Relaxed structures from a DFT study of these cases:
- an O vacancy near the interface of amorphous SiO2 on amorphous InGaZnO4
- an O vacancy with added F near the interface of amorphous SiO2 on amorphous InGaZnO4

They can include metastable forms and reference structures, such as a clean host or a free molecule. Learned potentials proposed many of the starting structures, and made any amorphous part.

A periodic cell (FGa20In20O149Si35Zn20, charge +1), relaxed in r2SCAN:
245
Lattice="11 0 0 0 11 0 0 0 26.3236" pbc="T T T"
O 6.895 4.539 0.035
Si 9.328 10.086 0.105
O 4.739 10.283 0.104
O 7.635 9.972 0.178
O 6.723 1.891 0.417
O 9.775 0.556 0.451
O 1.563 7.473 0.52
Zn 8.844 2.15 0.608
O 4.643 3.76 0.573
Zn 0.467 5.788 0.577
Ga 6.285 0.153 0.729
O 2.163 2.506 0.728
O 2.077 10.415 0.814
In 5.421 5.802 0.941
O 9.565 6.025 1.006
O 6.663 7.472 1.17
O 10.014 9.044 1.174
In 8.656 7.577 1.91
Ga 0.932 8.747 1.879
Zn 3.014 3.887 1.965
In 1.889 1.013 2.191
O 9.064 3.244 2.18
O 1.081 4.748 2.198
O 6.063 10.802 2.498
O 4.316 5.421 2.688
Zn 4.616 9.398 2.675
O 2.716 8.474 2.829
Ga 10.702 3.637 2.863
O 10.97 7.5 3.081
O 0.731 10.265 3.146
O 6.016 2.869 3.176
O 0.473 2.049 3.347
O 3.508 10.95 3.317
O 3.157 2.558 3.437
Zn 7.869 2.501 3.456
Zn 3.678 7.013 3.737
O 8.173 8.563 3.685
Ga 5.567 4.535 3.796
O 7.027 5.658 3.927
Zn 0.824 5.936 3.881
Zn 7.408 10.303 3.861
In 5.034 1.226 3.995
Ga 2.252 9.855 4.145
O 8.56 0.847 4.23
O 5.141 8.251 4.247
O 10.372 4.558 4.503
In 10.646 0.631 4.651
In 9.982 8.21 4.781
O 2.429 6.165 4.938
Zn 6.838 7.433 4.868
Ga 2.55 2.234 5.153
O 6.172 10.918 5.282
O 1.75 0.584 5.398
In 8.415 4.968 5.378
O 4.776 4.61 5.46
O 7.298 3.187 5.596
O 2.656 9.037 5.709
O 10.568 9.873 5.78
O 4.251 1.911 5.906
O 8.62 6.986 5.875
Zn 5.026 9.339 5.949
O 0.209 7.043 6.102
In 7.917 1.255 6.337
O 10.111 1.885 6.307
O 1.872 3.579 6.282
Zn 10.872 3.677 6.309
Ga 3.161 5.001 6.278
Ga 1.915 7.546 6.508
Ga 5.65 3.535 6.733
O 6.214 7.956 6.919
In 1.976 10.513 7.245
O 9.46 4.802 7.309
O 3.033 6.406 7.447
Ga 9.992 6.675 7.478
O 8.152 10.542 7.5
Ga 4.495 0.989 7.626
O 6.128 1.846 7.598
Zn 10.022 9.863 7.64
O 4.252 10.165 7.562
O 6.594 4.938 7.674
O 4.008 3.913 7.908
Ga 7.508 8.851 7.86
O 2.741 1.274 8.209
O 1.601 8.648 8.19
Zn 10.359 1.683 8.323
Zn 5.669 6.628 8.347
O 9.206 8.16 8.303
O 8.49 2.242 8.447
Ga 2.391 3.048 8.428
O 0.304 0.011 8.493
Ga 7.977 4.047 8.583
O 0.56 3.266 8.752
O 0.36 6.219 8.763
Ga 6.819 1.475 9.367
In 2.304 6.976 9.393
O 4.369 7.644 9.493
Ga 10.788 4.725 9.602
O 6.825 9.091 9.575
O 5.028 0.733 9.688
In 4.747 9.637 9.701
Zn 4.837 4.118 9.811
O 6.616 3.307 9.912
O 8.961 4.839 9.965
Zn 0.942 9.639 9.966
O 3.104 3.052 10.252
O 6.308 6.12 10.435
O 3.51 5.573 10.58
O 7.675 0.709 10.811
In 8.369 9.665 10.809
O 2.831 10.153 10.752
O 10.351 10.29 10.929
In 3.166 1.151 10.964
O 1.42 8.001 11.096
Ga 7.944 5.831 11.219
O 0.554 4.996 11.285
Ga 4.803 6.754 11.303
O 9.753 2.426 11.507
Zn 2.385 4.311 11.528
O 9.015 7.262 11.641
In 7.715 2.674 11.749
Ga 10.624 0.842 11.884
O 4.771 8.51 12.042
O 1.254 1.703 12.108
In 0.151 6.919 12.345
O 5.726 2.502 12.351
Zn 10.597 3.797 12.472
O 7.623 4.623 12.584
In 2.718 8.931 12.721
O 7.583 9.507 12.738
O 3.636 1.079 13.045
O 4.577 5.733 13.095
O 2.188 6.877 13.423
O 9.979 0.113 13.512
Si 5.134 1.534 13.533
O 2.437 4.204 13.472
Zn 8.521 7.929 13.456
Ga 5.779 9.211 13.507
Zn 7.944 0.198 13.646
O 10.239 5.475 13.623
O 5.964 0.141 13.697
O 10.383 8.395 13.691
O 1.379 10.123 13.76
In 5.977 4.249 13.906
Si 3.134 5.649 13.922
In 2.042 2.106 14.023
O 8.183 2.089 14.04
Si 10.854 9.866 14.183
O 6.749 7.769 14.341
O 10.77 3.123 14.431
O 4.119 9.191 14.515
O 5.043 2.565 14.755
Si 10.313 4.73 15.03
Si 9.295 2.525 15.111
O 6.43 5.361 15.516
O 3.434 5.628 15.512
Si 6.996 6.816 15.649
O 8.987 4.035 15.681
F 8.619 6.825 15.675
O 10.391 9.968 15.747
O 2.032 2.117 15.994
O 0.267 5.419 16.084
Si 4.044 9.711 16.071
O 9.716 1.474 16.232
O 5.398 10.558 16.302
O 2.752 10.619 16.386
O 7.907 10.692 16.538
Si 9.509 10.924 16.699
Si 3.654 5.097 17.037
O 6.531 7.551 16.992
Si 2.465 1.055 17.115
O 4.53 3.765 17.053
O 4.09 8.51 17.144
Si 6.518 0.149 17.28
O 6.348 1.759 17.379
O 2.195 4.844 17.712
Si 0.677 5.387 17.654
Si 5.014 2.522 17.936
Si 5.178 7.568 17.886
O 3.795 1.457 17.959
O 4.464 6.137 17.975
O 1.275 0.931 18.195
O 0.611 6.909 18.212
O 9.96 10.705 18.218
O 10.645 4.457 18.482
O 6.423 10.557 18.78
Si 10.953 0.675 19.063
O 10.084 2.017 19.312
O 5.696 8.098 19.332
O 5.376 3.048 19.429
O 2.599 8.053 19.593
Si 1.147 7.333 19.675
Si 10.369 3.526 19.783
Si 5.824 9.612 19.941
O 3.148 4.006 20.438
O 0.146 8.364 20.422
O 4.291 9.944 20.368
O 1.307 5.98 20.537
O 0.355 10.997 20.457
O 0.688 3.46 20.701
Si 4.725 3.817 20.678
O 9.142 4.091 20.698
O 5.313 5.318 20.876
Si 3.313 8.762 20.875
Si 1.789 4.55 21.094
Si 0.598 9.658 21.311
O 6.688 9.763 21.286
O 4.051 7.597 21.736
O 2.148 9.463 21.741
O 4.962 2.974 22.034
Si 5.034 6.363 22.079
Si 8.829 3.94 22.283
O 6.482 6.95 22.439
O 7.545 3.001 22.522
O 1.935 4.72 22.687
O 10.792 9.78 22.68
Si 6.729 10.346 22.815
O 6.061 0.815 22.922
O 8.895 8.011 22.869
Si 6.114 2.415 23.013
O 10.165 3.4 23.012
O 8.536 5.38 23.029
O 8.312 10.579 23.122
Si 7.853 6.851 23.242
O 4.397 5.524 23.34
Si 9.422 9.454 23.418
Si 2.939 5.035 23.898
O 6.059 9.346 23.869
O 5.795 2.904 24.529
Si 10.573 3.416 24.584
O 2.386 6.319 24.737
O 0.739 2.326 24.828
O 2.976 3.666 24.78
O 7.578 6.893 24.852
O 9.717 9.427 24.998
O 2.994 0.901 25.143
O 2.843 9.066 25.084
O 10.912 4.907 25.181
O 9.134 3.153 25.33
Si 2.249 2.349 25.432
In 8.716 5.248 25.654
Si 2.767 7.555 25.714
In 6.197 8.435 25.659
Si 3.147 10.453 25.91
Si 5.953 3.213 26.106
O 4.32 7.271 26.203

A periodic cell (FGa20In20O149Si35Zn20, charge +1), relaxed in r2SCAN:
245
Lattice="11 0 0 0 11 0 0 0 26.3236" pbc="T T T"
O 6.883 4.551 0.001
Si 9.327 10.094 0.116
O 4.745 10.291 0.086
O 7.634 9.98 0.18
O 6.724 1.899 0.411
O 9.775 0.561 0.469
O 1.554 7.48 0.517
Zn 8.84 2.155 0.607
O 4.645 3.761 0.575
Zn 0.461 5.79 0.577
Ga 6.283 0.163 0.728
O 2.157 2.512 0.724
O 2.085 10.428 0.807
In 5.415 5.807 0.934
O 9.558 6.025 1.004
O 6.659 7.475 1.161
O 10.007 9.043 1.179
In 8.648 7.575 1.912
Ga 0.917 8.739 1.888
Zn 3.005 3.889 1.962
In 1.879 1.015 2.186
O 9.049 3.244 2.184
O 1.068 4.746 2.195
O 6.053 10.802 2.493
O 4.301 5.423 2.678
Zn 4.604 9.398 2.668
O 2.699 8.472 2.826
Ga 10.689 3.634 2.861
O 10.955 7.495 3.09
O 0.722 10.267 3.135
O 6.004 2.865 3.168
O 0.463 2.048 3.349
O 3.499 10.945 3.314
O 3.146 2.555 3.429
Zn 7.858 2.499 3.465
Zn 3.659 7.009 3.732
O 8.164 8.561 3.684
Ga 5.55 4.53 3.785
O 7.012 5.651 3.911
Zn 0.809 5.927 3.88
Zn 7.395 10.3 3.859
In 5.023 1.224 3.988
Ga 2.238 9.856 4.142
O 8.55 0.839 4.23
O 5.127 8.245 4.232
O 10.356 4.556 4.499
In 10.634 0.621 4.647
In 9.963 8.192 4.796
O 2.412 6.162 4.936
Zn 6.821 7.425 4.854
Ga 2.534 2.232 5.145
O 6.154 10.913 5.276
O 1.744 0.577 5.386
O 4.759 4.608 5.449
In 8.397 4.966 5.371
O 7.287 3.177 5.584
O 2.641 9.026 5.701
O 10.585 9.855 5.774
O 4.239 1.915 5.896
O 8.589 6.983 5.874
Zn 5.01 9.333 5.934
O 0.19 7.019 6.122
In 7.909 1.246 6.34
O 10.104 1.873 6.305
O 1.854 3.574 6.272
Zn 10.856 3.669 6.303
Ga 3.144 4.992 6.276
Ga 1.901 7.535 6.5
Ga 5.63 3.524 6.717
O 6.184 7.943 6.905
In 1.958 10.502 7.234
O 9.441 4.787 7.292
O 3.02 6.399 7.444
Ga 9.993 6.642 7.51
O 4.233 10.161 7.544
O 8.152 10.508 7.464
Ga 4.477 0.985 7.612
O 6.112 1.84 7.59
Zn 10.02 9.84 7.633
O 6.576 4.927 7.655
Ga 7.5 8.821 7.831
O 3.99 3.908 7.899
O 2.725 1.266 8.194
O 1.579 8.633 8.184
Zn 10.348 1.675 8.325
Zn 5.632 6.61 8.321
O 9.195 8.137 8.299
O 8.47 2.227 8.432
Ga 2.379 3.038 8.438
O 0.294 0.001 8.478
Ga 7.962 4.036 8.562
O 0.549 3.253 8.763
O 0.343 6.174 8.806
Ga 6.785 1.489 9.368
In 2.278 6.966 9.389
O 4.348 7.629 9.487
O 6.805 9.085 9.543
O 5.011 0.725 9.674
Ga 10.771 4.677 9.662
In 4.729 9.627 9.662
Zn 4.818 4.111 9.808
O 6.604 3.312 9.91
O 8.937 4.845 9.935
Zn 0.928 9.643 9.965
O 3.108 3.042 10.248
O 6.278 6.105 10.418
O 3.467 5.568 10.589
O 2.843 10.116 10.734
O 7.655 0.72 10.801
In 8.342 9.7 10.754
O 10.315 10.297 10.883
In 3.156 1.125 10.962
O 1.392 7.998 11.096
Ga 7.922 5.824 11.182
Ga 4.776 6.745 11.284
O 9.771 2.474 11.438
O 0.502 4.962 11.359
Zn 2.351 4.276 11.529
O 9.014 7.247 11.592
Ga 10.594 0.864 11.841
In 7.735 2.67 11.752
O 1.282 1.578 11.996
O 4.757 8.485 12.054
O 5.722 2.484 12.34
In 0.14 6.899 12.34
Zn 10.533 3.821 12.606
O 7.614 4.635 12.567
In 2.702 8.917 12.704
O 7.524 9.509 12.688
O 3.617 1.083 13.057
O 4.579 5.741 13.091
Zn 8.509 7.98 13.334
O 9.932 0.031 13.438
O 2.172 6.856 13.413
Si 5.114 1.53 13.538
O 2.466 4.174 13.464
Ga 5.764 9.229 13.484
Zn 7.926 0.219 13.641
O 5.956 0.14 13.695
O 10.135 5.533 13.689
O 10.358 8.345 13.725
In 5.94 4.209 13.828
O 1.359 10.083 13.766
Si 3.124 5.628 13.905
In 1.924 2.055 13.988
O 8.227 2.106 13.999
O 10.861 2.742 14.171
Si 10.827 9.842 14.166
O 6.849 7.783 14.399
O 4.143 9.174 14.524
O 5.085 2.554 14.764
Si 9.466 2.506 14.98
Si 9.862 5.322 15.236
O 6.469 5.283 15.463
O 3.454 5.645 15.496
O 9.092 3.983 15.611
Si 6.916 6.755 15.633
F 8.714 6.553 15.705
O 10.368 9.97 15.729
O 2.119 2.07 15.965
Si 4.075 9.704 16.079
O 9.746 1.498 16.2
O 0.093 5.671 16.161
O 5.411 10.578 16.3
O 2.767 10.564 16.439
O 7.915 10.73 16.523
Si 9.519 10.968 16.676
Si 3.615 5.104 17.024
O 6.597 7.428 17.033
Si 2.49 1.034 17.116
O 4.466 3.758 17.06
O 4.18 8.482 17.125
Si 6.531 0.18 17.274
O 6.344 1.784 17.395
O 2.125 4.91 17.645
Si 0.625 5.494 17.684
Si 4.999 2.531 17.943
Si 5.211 7.53 17.914
O 3.81 1.435 17.986
O 4.452 6.12 17.98
O 1.289 0.941 18.19
O 9.965 10.74 18.2
O 0.607 6.995 18.286
O 10.608 4.542 18.503
O 6.457 10.552 18.764
Si 10.958 0.709 19.048
O 10.099 2.062 19.279
O 5.739 8.093 19.337
O 5.377 3.09 19.422
O 2.623 8.099 19.634
Si 1.17 7.387 19.742
Si 10.357 3.565 19.778
Si 5.866 9.619 19.936
O 3.138 4.021 20.415
O 4.34 9.966 20.366
O 0.34 0.044 20.458
O 0.175 8.409 20.499
O 1.335 6.019 20.574
O 0.677 3.504 20.695
Si 4.717 3.85 20.672
O 9.125 4.106 20.7
O 5.282 5.36 20.877
Si 3.34 8.82 20.907
Si 1.795 4.569 21.098
Si 0.621 9.733 21.343
O 6.733 9.767 21.278
O 4.066 7.65 21.775
O 2.182 9.561 21.751
O 4.956 3.005 22.027
Si 5.038 6.397 22.095
Si 8.827 3.963 22.288
O 6.501 6.963 22.434
O 7.535 3.038 22.534
O 1.956 4.711 22.69
O 10.815 9.848 22.713
Si 6.747 10.365 22.805
O 6.066 0.832 22.878
O 8.914 8.047 22.865
Si 6.105 2.43 23.002
O 10.162 3.41 23.009
O 8.557 5.41 23.029
O 8.324 10.611 23.131
Si 7.873 6.883 23.239
O 4.405 5.551 23.353
Si 9.438 9.488 23.427
Si 2.947 5.048 23.906
O 6.072 9.367 23.859
O 5.775 2.889 24.524
Si 10.574 3.426 24.581
O 2.38 6.333 24.731
O 0.744 2.338 24.818
O 2.982 3.682 24.79
O 7.594 6.922 24.847
O 9.721 9.443 25.008
O 2.998 0.914 25.134
O 2.839 9.077 25.078
O 10.911 4.918 25.175
O 9.137 3.16 25.331
Si 2.252 2.36 25.429
In 8.714 5.258 25.646
Si 2.76 7.567 25.713
In 6.195 8.451 25.653
Si 3.149 10.465 25.902
Si 5.948 3.217 26.097
O 4.314 7.282 26.201

A periodic cell (FGa20In20O149Si35Zn20, net moment 1 μB), relaxed in r2SCAN:
245
Lattice="11 0 0 0 11 0 0 0 26.3236" pbc="T T T"
Si 9.325 10.083 0.115
O 4.757 10.305 0.052
O 7.633 9.986 0.166
O 9.783 0.556 0.432
O 6.732 1.901 0.4
O 1.549 7.487 0.507
Zn 8.848 2.146 0.611
O 4.643 3.756 0.567
Zn 0.469 5.788 0.582
Ga 6.284 0.167 0.725
O 2.154 2.518 0.717
O 2.102 10.448 0.796
In 5.412 5.809 0.947
O 9.571 6.022 1.011
O 6.675 7.466 1.153
O 9.998 9.039 1.185
In 8.656 7.557 1.946
Ga 0.904 8.725 1.906
Zn 2.997 3.894 1.969
In 1.882 1.017 2.186
O 9.041 3.247 2.174
O 1.068 4.747 2.194
O 6.052 10.799 2.484
O 4.289 5.417 2.677
Zn 4.605 9.392 2.677
O 2.679 8.467 2.825
Ga 10.683 3.634 2.859
O 10.934 7.488 3.098
O 0.718 10.267 3.128
O 6 2.87 3.156
O 0.45 2.042 3.331
O 3.501 10.94 3.308
O 3.138 2.549 3.424
Zn 7.855 2.505 3.472
Zn 3.648 7.007 3.732
O 8.159 8.559 3.705
Ga 5.551 4.534 3.785
O 7.014 5.657 3.906
Zn 0.797 5.923 3.897
Zn 7.391 10.299 3.862
In 5.022 1.227 3.983
Ga 2.234 9.859 4.142
O 8.549 0.837 4.223
O 5.118 8.238 4.223
O 10.353 4.552 4.497
In 10.631 0.619 4.646
In 9.959 8.194 4.82
O 2.407 6.161 4.94
Zn 6.813 7.423 4.864
Ga 2.534 2.236 5.146
O 6.143 10.911 5.27
O 1.746 0.578 5.376
O 4.758 4.61 5.449
In 8.394 4.966 5.376
O 7.282 3.171 5.578
O 2.646 9.026 5.699
O 10.617 9.854 5.787
O 4.24 1.921 5.894
O 8.59 6.98 5.899
Zn 4.999 9.333 5.927
O 0.193 7.011 6.133
In 7.905 1.239 6.338
O 10.102 1.868 6.306
O 1.85 3.575 6.271
Zn 10.853 3.664 6.304
Ga 3.142 4.99 6.278
Ga 1.905 7.536 6.505
Ga 5.628 3.516 6.713
O 6.172 7.935 6.89
In 1.945 10.502 7.229
O 9.44 4.777 7.303
O 3.039 6.403 7.444
O 8.149 10.489 7.446
Ga 9.99 6.637 7.521
O 4.227 10.159 7.543
Ga 4.473 0.983 7.607
O 6.109 1.832 7.592
Zn 10.014 9.836 7.639
O 6.574 4.918 7.656
Ga 7.495 8.802 7.822
O 3.988 3.907 7.903
O 2.723 1.265 8.19
O 1.588 8.628 8.19
Zn 10.348 1.671 8.327
Zn 5.598 6.596 8.287
O 9.193 8.134 8.319
O 8.467 2.215 8.437
Ga 2.381 3.035 8.449
O 0.291 10.996 8.489
Ga 7.964 4.029 8.562
O 0.55 3.242 8.774
O 0.342 6.168 8.818
Ga 6.784 1.478 9.37
In 2.28 6.955 9.394
O 4.352 7.618 9.492
O 6.797 9.081 9.531
In 4.724 9.621 9.648
O 5.011 0.722 9.681
Ga 10.773 4.667 9.669
Zn 4.823 4.116 9.807
O 6.605 3.302 9.915
O 8.938 4.82 9.95
Zn 0.937 9.635 9.963
O 3.116 3.035 10.258
O 6.282 6.088 10.433
O 3.469 5.563 10.606
In 8.352 9.686 10.726
O 2.848 10.109 10.745
O 7.659 0.712 10.811
O 10.328 10.279 10.9
In 3.171 1.118 10.972
O 1.398 7.989 11.105
Ga 7.926 5.814 11.189
Ga 4.784 6.743 11.281
O 0.505 4.949 11.37
O 9.779 2.457 11.454
Zn 2.355 4.266 11.537
O 9.03 7.228 11.6
In 7.742 2.672 11.739
Ga 10.61 0.849 11.842
O 1.294 1.571 12.011
O 4.761 8.473 12.068
In 0.144 6.888 12.34
O 5.733 2.476 12.356
Zn 10.537 3.807 12.614
O 7.628 4.624 12.582
In 2.704 8.907 12.697
O 7.528 9.499 12.671
O 3.629 1.076 13.077
O 4.587 5.734 13.111
Zn 8.519 7.981 13.325
O 2.174 6.847 13.43
O 9.95 0.026 13.452
O 2.474 4.166 13.479
Ga 5.774 9.225 13.481
Zn 7.941 0.218 13.586
Si 5.127 1.522 13.553
O 5.971 0.132 13.707
O 10.14 5.519 13.698
O 10.366 8.335 13.739
In 5.948 4.202 13.828
O 1.375 10.07 13.791
Si 3.13 5.622 13.915
In 1.933 2.05 13.995
O 8.236 2.093 14.011
O 10.871 2.74 14.192
Si 10.838 9.832 14.176
O 6.869 7.785 14.413
O 4.16 9.167 14.538
O 5.102 2.545 14.782
Si 9.473 2.493 14.99
Si 9.868 5.306 15.242
O 6.476 5.279 15.471
O 3.454 5.644 15.511
O 9.098 3.969 15.63
Si 6.931 6.748 15.637
F 8.726 6.54 15.723
O 10.379 9.958 15.742
O 2.129 2.061 15.978
Si 4.091 9.698 16.084
O 9.754 1.488 16.215
O 0.103 5.656 16.165
O 5.42 10.58 16.314
O 2.782 10.554 16.456
O 7.928 10.714 16.555
Si 9.531 10.956 16.685
Si 3.624 5.104 17.032
O 6.615 7.415 17.044
Si 2.506 1.025 17.124
O 4.474 3.756 17.071
O 4.199 8.479 17.137
Si 6.543 0.178 17.284
O 6.362 1.783 17.404
O 2.135 4.91 17.662
Si 0.633 5.489 17.685
Si 5.013 2.528 17.946
Si 5.229 7.524 17.919
O 3.827 1.429 17.994
O 4.463 6.116 17.991
O 1.313 0.931 18.21
O 9.988 10.727 18.209
O 0.608 6.993 18.284
O 10.617 4.537 18.507
O 6.459 10.557 18.778
Si 10.976 0.699 19.054
O 10.116 2.054 19.279
O 5.753 8.089 19.344
O 5.389 3.086 19.426
O 2.626 8.101 19.629
Si 1.175 7.386 19.738
Si 10.367 3.557 19.778
Si 5.875 9.615 19.943
O 3.146 4.017 20.414
O 4.348 9.959 20.375
O 0.348 0.041 20.471
O 0.181 8.406 20.499
O 1.344 6.017 20.565
O 0.685 3.503 20.698
Si 4.724 3.843 20.675
O 9.128 4.09 20.691
O 5.292 5.351 20.88
Si 3.346 8.812 20.907
Si 1.804 4.57 21.097
O 6.746 9.765 21.28
Si 0.627 9.726 21.35
O 4.067 7.637 21.768
O 2.189 9.553 21.754
O 4.956 2.993 22.026
Si 5.046 6.391 22.097
Si 8.828 3.959 22.281
O 6.505 6.965 22.427
O 7.534 3.035 22.526
O 1.965 4.722 22.685
O 10.825 9.835 22.721
Si 6.759 10.36 22.81
O 6.077 0.826 22.878
O 8.918 8.044 22.851
Si 6.109 2.425 23.005
O 10.161 3.409 23.004
O 8.56 5.412 22.996
O 8.337 10.608 23.131
Si 7.879 6.879 23.233
O 4.413 5.547 23.353
Si 9.443 9.477 23.432
Si 2.951 5.058 23.908
O 6.088 9.354 23.854
O 5.777 2.889 24.52
Si 10.575 3.431 24.579
O 2.385 6.35 24.718
O 0.749 2.346 24.804
O 2.982 3.692 24.786
O 7.604 6.914 24.837
O 9.719 9.415 25.01
O 3.003 0.926 25.114
O 2.841 9.087 25.07
O 10.914 4.924 25.165
O 9.142 3.162 25.331
Si 2.253 2.367 25.426
In 8.716 5.258 25.666
Si 2.761 7.58 25.713
In 6.202 8.45 25.661
Si 3.158 10.479 25.891
Si 5.949 3.218 26.097
O 4.313 7.288 26.2
O 6.879 4.555 26.315

A periodic cell (FGa20In20O149Si35Zn20, charge +1), relaxed in r2SCAN:
245
Lattice="11 0 0 0 11 0 0 0 26.3236" pbc="T T T"
Si 9.319 10.061 0.089
O 4.744 10.252 0.091
O 7.624 9.945 0.169
O 9.773 0.516 0.487
O 6.747 1.876 0.471
O 1.551 7.457 0.519
O 4.656 3.71 0.619
Zn 0.457 5.769 0.574
Ga 6.285 0.133 0.721
Zn 8.849 2.111 0.655
O 2.159 2.489 0.741
O 2.079 10.399 0.811
In 5.411 5.766 0.905
O 9.55 5.983 1.012
O 6.652 7.434 1.146
O 10.011 8.993 1.13
In 8.64 7.549 1.895
Ga 0.909 8.727 1.874
Zn 3.008 3.875 1.965
In 1.871 0.995 2.183
O 9.059 3.235 2.203
O 1.082 4.742 2.201
O 6.034 10.8 2.485
Zn 4.583 9.402 2.638
O 4.298 5.427 2.67
O 2.68 8.466 2.824
Ga 10.7 3.635 2.868
O 10.95 7.491 3.088
O 0.703 10.257 3.14
O 6.002 2.886 3.181
O 3.484 10.941 3.315
O 0.486 2.054 3.368
O 3.156 2.542 3.423
Zn 7.851 2.525 3.483
Zn 3.661 7.013 3.717
O 8.173 8.575 3.652
Ga 5.552 4.554 3.781
Zn 7.4 10.314 3.82
O 7.013 5.677 3.891
Zn 0.82 5.932 3.876
In 5.002 1.245 3.974
Ga 2.229 9.847 4.138
O 8.553 0.849 4.213
O 5.115 8.267 4.206
O 10.36 4.576 4.489
In 10.632 0.619 4.641
Zn 6.833 7.468 4.804
In 9.969 8.199 4.792
O 2.414 6.183 4.952
Ga 2.494 2.226 5.123
O 6.168 10.951 5.242
In 8.408 4.995 5.342
O 1.728 0.563 5.4
O 4.77 4.643 5.455
O 7.307 3.205 5.577
O 2.632 9.043 5.707
O 10.479 9.881 5.792
O 4.199 1.93 5.893
O 8.597 7.001 5.862
Zn 5.024 9.409 5.886
O 0.214 7.05 6.146
O 1.815 3.596 6.189
In 7.921 1.24 6.308
O 10.111 1.87 6.298
Zn 10.841 3.673 6.297
Ga 3.119 4.951 6.254
Ga 1.939 7.539 6.505
Ga 5.634 3.535 6.712
O 6.186 8.005 6.815
O 9.435 4.81 7.274
In 1.958 10.513 7.257
O 3.169 6.423 7.41
O 6.112 1.84 7.519
Ga 10.012 6.651 7.519
O 4.227 10.198 7.519
Ga 4.45 1.029 7.611
O 8.038 10.535 7.563
O 6.522 4.955 7.663
Zn 9.938 9.891 7.656
Zn 5.266 6.582 7.828
O 3.964 3.938 7.897
Ga 7.464 8.78 7.895
O 1.646 8.614 8.2
O 2.716 1.298 8.265
Zn 10.382 1.696 8.331
O 9.193 8.14 8.306
O 8.495 2.254 8.379
Ga 7.962 4.071 8.531
O 0.283 10.986 8.474
Ga 2.43 3.077 8.559
O 0.588 3.266 8.775
O 0.404 6.146 8.784
Ga 6.853 1.396 9.223
O 4.442 7.639 9.343
In 2.296 6.973 9.421
O 5.034 0.756 9.632
O 6.809 8.969 9.627
In 4.753 9.672 9.636
Ga 10.801 4.677 9.696
O 6.641 3.231 9.847
O 8.955 4.878 9.893
Zn 4.937 4.181 9.989
Zn 0.964 9.64 9.99
O 3.191 3.144 10.341
O 7.67 0.591 10.66
O 3.516 5.721 10.736
O 2.872 10.132 10.697
O 6.26 5.786 10.813
In 8.405 9.569 10.833
O 10.367 10.249 10.916
In 3.164 1.154 10.951
Ga 4.915 6.942 11.041
O 1.422 7.979 11.127
Ga 8.016 5.706 11.32
O 9.826 2.383 11.367
O 0.492 4.942 11.398
In 7.782 2.521 11.538
Zn 2.377 4.401 11.627
O 8.986 7.21 11.698
Ga 10.672 0.829 11.864
O 1.345 1.568 11.999
O 4.762 8.545 11.961
In 0.157 6.897 12.41
O 5.947 2.515 12.522
Zn 10.251 3.878 12.613
O 8.128 4.341 12.582
In 2.711 8.873 12.741
O 7.638 9.506 12.767
O 3.671 1.227 13.033
Ga 5.789 9.237 13.418
O 9.965 0.072 13.462
O 2.665 4.26 13.524
O 2.144 6.872 13.517
O 5.972 0.104 13.645
Si 5.165 1.519 13.58
Zn 8.481 7.872 13.552
O 10.341 8.371 13.715
O 1.358 10.068 13.736
Zn 7.968 0.165 13.753
O 10.31 5.531 13.774
In 1.972 2.191 13.976
O 4.613 6.136 14.011
O 10.883 2.719 14.1
O 6.639 7.711 14.149
O 8.274 2.029 14.247
Si 3.037 5.703 14.23
Si 10.832 9.848 14.165
In 6.8 3.594 14.307
O 4.123 9.226 14.475
O 5.219 2.37 14.928
Si 5.872 6.552 15.007
Si 9.623 2.502 15.079
O 6.802 5.302 15.237
Si 9.893 5.406 15.311
O 9.132 3.987 15.584
F 8.986 6.67 15.661
O 10.361 9.972 15.727
O 2.933 5.597 15.832
O 2.079 2.337 15.973
Si 3.978 9.807 16.014
O 2.776 10.864 16.164
O 9.915 1.505 16.298
O 0.163 5.452 16.265
O 5.417 10.483 16.351
O 5.625 7.198 16.456
O 7.933 10.835 16.512
Si 9.553 10.968 16.704
Si 2.447 1.206 17.038
O 3.706 8.682 17.146
O 4.482 3.904 17.198
Si 6.519 0.205 17.271
Si 3.341 5.038 17.29
O 6.304 1.814 17.385
Si 4.734 7.578 17.747
Si 0.509 5.33 17.824
O 3.755 1.523 17.955
Si 4.979 2.572 17.973
O 1.944 4.592 17.992
O 1.252 0.968 18.1
O 3.952 6.24 18.191
O 9.981 10.678 18.222
O 0.57 6.857 18.368
O 10.372 4.493 18.605
O 6.477 10.631 18.784
Si 10.988 0.663 19.04
O 5.647 8.159 18.974
O 10.082 1.966 19.361
O 5.36 3.012 19.488
O 2.56 8.098 19.655
Si 1.146 7.323 19.792
Si 5.814 9.572 19.804
Si 10.255 3.481 19.86
O 4.303 9.927 20.298
O 0.472 10.978 20.407
O 3.108 3.921 20.503
O 0.15 8.352 20.544
O 0.607 3.501 20.729
Si 4.692 3.779 20.729
O 1.379 6.002 20.68
O 9.011 3.959 20.795
O 5.259 5.293 20.886
Si 3.33 8.791 20.903
Si 1.764 4.514 21.147
O 6.651 9.587 21.192
Si 0.642 9.685 21.346
O 4.12 7.628 21.721
O 2.191 9.494 21.808
O 4.943 2.958 22.093
Si 5.037 6.349 22.087
Si 8.779 3.85 22.387
O 6.516 6.865 22.441
O 7.508 2.922 22.695
O 1.91 4.615 22.747
O 10.785 9.856 22.679
Si 6.686 10.235 22.704
O 6.009 0.709 22.781
O 8.944 7.956 22.858
Si 6.057 2.293 23.044
O 8.263 10.501 23.014
O 10.146 3.323 23.06
O 8.539 5.316 23.116
O 4.368 5.531 23.346
Si 7.882 6.816 23.257
Si 9.412 9.438 23.374
O 6.036 9.273 23.811
Si 2.924 5.016 23.92
O 5.688 2.666 24.584
Si 10.587 3.377 24.621
O 2.356 6.312 24.728
O 0.764 2.297 24.84
O 2.997 3.672 24.839
O 7.609 6.908 24.863
O 9.682 9.452 24.959
O 2.832 9.052 25.081
O 3.012 0.889 25.152
O 10.922 4.878 25.189
Si 2.269 2.336 25.448
O 9.162 3.118 25.392
In 8.713 5.214 25.647
In 6.191 8.414 25.632
Si 2.752 7.54 25.709
Si 3.147 10.435 25.907
Si 5.932 3.145 26.108
O 6.84 4.511 26.217
O 4.305 7.247 26.189
